Relaxed point defects in Na2MoO4 (Fd-3m)

Each is one defect in a periodic cell, named by the atoms that it adds and removes. Nearby atoms may have rearranged, and its site needn't be the most stable one. Unless it was free, the lattice is the bulk crystal's, which may come from another functional.

One O vacancy (Mo12Na24O47), relaxed in r2SCAN:
83
Lattice="9.0672 4.5336 -4.5336 13.6007 0 -13.6007 13.6007 18.1343 -13.6007" pbc="T T T"
O 33.89 20.282 -29.589
O 31.626 20.517 -27.288
Na 31.723 18.142 -27.206
O 29.4 18.201 -27.145
Mo 28.137 19.08 -26.266
O 27.258 18.201 -25.003
Na 27.196 15.861 -24.932
O 27.085 11.452 -22.764
O 25.04 13.504 -22.773
O 27.114 20.517 -22.777
Na 24.942 15.872 -22.683
Na 27.197 18.142 -22.68
O 24.81 18.244 -22.554
Mo 23.806 10.207 -21.533
Mo 23.784 19.263 -21.532
O 22.777 9.189 -20.511
O 24.83 11.233 -20.508
O 22.756 18.23 -20.512
O 24.814 20.282 -20.513
Na 20.405 9.084 -20.398
Na 24.942 13.601 -20.409
Na 22.746 15.87 -20.411
O 20.507 11.46 -20.295
O 22.557 13.522 -20.293
Mo 21.524 12.497 -19.278
O 22.547 11.471 -18.255
O 22.546 20.498 -18.256
O 20.509 13.522 -18.245
Na 20.384 6.819 -18.145
Na 22.667 9.072 -18.135
Na 20.391 15.87 -18.056
O 20.291 9.189 -18.025
O 18.244 11.229 -18.018
O 20.29 18.23 -18.046
Mo 19.27 10.207 -16.996
Mo 19.27 19.263 -17.018
O 18.248 9.178 -15.974
O 20.295 11.233 -15.973
O 18.248 18.244 -15.992
Na 20.381 4.53 -15.865
Na 18.14 6.8 -15.86
Na 20.393 13.601 -15.86
Na 18.12 15.872 -15.861
O 15.998 11.445 -15.768
O 18.03 13.504 -15.762
O 18.01 4.419 -15.74
Mo 16.989 3.399 -14.711
Mo 17.012 12.474 -14.739
O 15.977 4.435 -13.684
O 18.038 11.452 -13.718
O 15.98 13.489 -13.715
Na 15.859 6.827 -13.605
Na 18.137 9.072 -13.606
Na 13.602 13.61 -13.599
Na 15.87 15.861 -13.607
O 13.66 2.212 -13.542
O 15.746 9.199 -13.505
O 13.683 11.236 -13.518
Mo 14.716 10.218 -12.486
O 13.696 9.199 -11.455
O 15.735 11.247 -11.467
Na 13.597 6.827 -11.342
O 11.454 2.381 -11.227
O 13.517 4.435 -11.225
O 11.433 11.445 -11.204
O 13.486 13.489 -11.222
Mo 12.491 3.399 -10.212
Mo 12.462 12.474 -10.189
O 11.461 4.419 -9.192
Na 11.342 6.8 -9.061
Na 13.596 9.072 -9.064
O 9.167 2.158 -8.956
O 11.227 9.178 -8.954
O 9.183 11.229 -8.958
Na 6.8 0.114 -6.801
Na 11.336 4.53 -6.82
Na 9.056 6.819 -6.818
O 6.917 2.434 -6.684
O 8.957 4.445 -6.719
Mo 7.95 3.446 -5.651
O 6.882 4.445 -4.644
O 4.645 2.158 -4.434
O 2.374 2.381 -2.147
